Relaxed structures: Ibam SiS2(010) on Fm-3m CaF2(110)

2 cells of SiS2(010) on 3 of CaF2(110), with [001] along [001]; the film is strained by +3.2% and −1.8% in the plane and −1.4% along its normal. The learned potential PET-MAD placed the film on the substrate, for up to three pairs of terminations. DFT then relaxed up to 6 Å on each side of the interface, with the rest of the substrate held and the rest of the film rigid, and the same atoms of each slab alone.

The interface (30 Ca, 60 F, 32 S and 16 Si atoms), relaxed in r2SCAN+rVV10:
138
Lattice="0 5.4269 0 -11.5121 0 0 0 0 50.4" pbc="T T F"
F -11.509 1.426 6.895
F -7.672 1.426 6.895
F -3.835 1.426 6.895
F -11.509 4 6.903
F -7.671 4 6.903
F -3.834 4 6.903
Ca -9.591 2.713 7.083
Ca -5.753 2.713 7.083
Ca -1.916 2.713 7.083
Ca -11.511 0 8.754
Ca -7.673 0 8.754
Ca -3.836 0 8.754
F -9.591 1.349 8.858
F -5.754 1.349 8.858
F -1.917 1.349 8.858
F -9.591 4.078 8.859
F -5.754 4.078 8.859
F -1.916 4.078 8.859
F -11.511 1.355 10.741
F -7.673 1.355 10.741
F -3.836 1.355 10.741
F -7.674 4.071 10.742
F -3.836 4.071 10.742
F 0.001 4.071 10.742
Ca -9.593 2.713 10.777
Ca -5.755 2.713 10.777
Ca -1.918 2.713 10.777
Ca -7.675 0 12.671
Ca -3.837 0 12.671
Ca 0 0 12.671
F -9.593 1.357 12.671
F -5.756 1.357 12.671
F -1.919 1.357 12.671
F -9.593 4.07 12.671
F -5.756 4.07 12.671
F -1.919 4.07 12.671
F -7.675 1.357 14.59
F -3.837 1.357 14.59
F 0 1.357 14.59
Ca -9.593 2.713 14.59
Ca -5.756 2.713 14.59
Ca -1.919 2.713 14.59
F -7.675 4.07 14.59
F -3.837 4.07 14.59
F 0 4.07 14.59
Ca -7.675 0 16.508
Ca -3.837 0 16.508
Ca 0 0 16.508
F -9.593 1.357 16.508
F -5.756 1.357 16.508
F -1.919 1.357 16.508
F -9.593 4.07 16.508
F -5.756 4.07 16.508
F -1.919 4.07 16.508
F -7.675 1.357 18.427
F -3.837 1.357 18.427
F 0 1.357 18.427
Ca -9.593 2.713 18.427
Ca -5.756 2.713 18.427
Ca -1.919 2.713 18.427
F -7.675 4.07 18.427
F -3.837 4.07 18.427
F 0 4.07 18.427
F -9.6 1.356 20.346
F -5.752 1.357 20.347
F -9.6 4.07 20.347
F -5.752 4.069 20.347
Ca -7.676 5.426 20.31
Ca -3.835 5.426 20.323
Ca -0.007 5.426 20.322
F -1.921 1.36 20.354
F -1.921 4.066 20.355
F -7.676 1.364 22.215
F -3.838 1.362 22.246
F -0.009 1.361 22.244
F -7.676 4.059 22.215
F -3.838 4.062 22.246
F -0.009 4.063 22.243
Ca -9.601 2.712 22.318
Ca -5.757 2.712 22.321
Ca -1.923 2.712 22.348
Ca -7.688 5.425 23.989
Ca -3.847 5.425 24.039
Ca -0.003 5.425 24.036
F -9.582 1.299 24.158
F -5.778 1.288 24.169
F -1.926 1.291 24.207
F -9.581 4.123 24.158
F -5.779 4.133 24.171
F -1.926 4.131 24.208
S -6.281 2.704 26.853
S -10.216 5.421 26.905
S -0.995 2.708 27.032
S -3.969 5.418 27.184
Si -11.291 1.363 28.138
Si -11.291 4.053 28.137
Si -5.293 1.361 28.151
Si -5.293 4.047 28.151
S -6.591 5.417 29.137
S -10.028 2.708 29.199
S -4.245 2.704 29.422
S -0.859 5.421 29.358
S -7.123 2.707 31.73
S -1.367 2.707 31.73
S -9.498 5.42 31.73
S -3.742 5.42 31.73
Si -8.312 1.35 32.855
Si -2.556 1.35 32.855
Si -8.311 4.062 32.855
Si -2.555 4.062 32.855
S -9.499 2.707 33.979
S -3.743 2.707 33.979
S -7.128 5.421 33.983
S -1.372 5.421 33.983
S -6.62 2.706 36.412
S -0.864 2.706 36.412
S -10.001 5.42 36.413
S -4.245 5.42 36.413
Si -11.189 1.349 37.538
Si -5.433 1.349 37.538
Si -11.19 4.064 37.537
Si -5.434 4.064 37.537
S -10.007 2.708 38.666
S -4.25 2.708 38.666
S -6.621 5.42 38.662
S -0.865 5.42 38.662
S -7.141 2.705 41.157
S -1.385 2.705 41.157
S -9.484 5.418 41.16
S -3.728 5.418 41.16
Si -8.313 1.349 42.299
Si -2.557 1.349 42.299
Si -8.311 4.061 42.3
Si -2.554 4.061 42.3
S -9.475 2.705 43.452
S -3.719 2.705 43.452
S -7.147 5.42 43.45
S -1.391 5.42 43.45

The strained slab of Ibam SiS2(010) alone (32 S and 16 Si atoms), relaxed in r2SCAN+rVV10:
48
Lattice="0 5.4269 0 -11.5121 0 0 0 0 30.24" pbc="T T F"
S -6.605 2.706 6.867
S -0.84 2.706 6.86
S -10.025 5.421 6.872
S -4.279 5.421 6.861
Si -5.439 1.35 8.017
Si -11.194 1.35 8.018
Si -11.192 4.062 8.017
Si -5.438 4.062 8.016
S -10.026 2.706 9.164
S -4.263 2.706 9.155
S -6.607 5.418 9.161
S -0.858 5.419 9.154
S -7.13 2.708 11.658
S -1.374 2.708 11.658
S -9.504 5.421 11.657
S -3.748 5.421 11.657
Si -8.318 1.351 12.783
Si -2.562 1.351 12.783
Si -8.317 4.064 12.783
Si -2.561 4.064 12.783
S -9.505 2.708 13.907
S -3.749 2.708 13.907
S -7.135 5.422 13.911
S -1.379 5.422 13.911
S -6.626 2.708 16.34
S -0.87 2.708 16.34
S -10.008 5.421 16.34
S -4.252 5.421 16.34
Si -11.195 1.35 17.466
Si -5.439 1.35 17.466
Si -11.196 4.065 17.465
Si -5.44 4.065 17.465
S -10.013 2.709 18.594
S -4.257 2.709 18.594
S -6.627 5.422 18.59
S -0.871 5.422 18.59
S -7.148 2.706 21.085
S -1.392 2.706 21.085
S -9.491 5.419 21.088
S -3.735 5.419 21.088
Si -8.32 1.351 22.227
Si -2.564 1.351 22.227
Si -8.317 4.063 22.228
Si -2.561 4.063 22.228
S -9.482 2.707 23.38
S -3.726 2.707 23.38
S -7.154 5.422 23.378
S -1.398 5.422 23.378
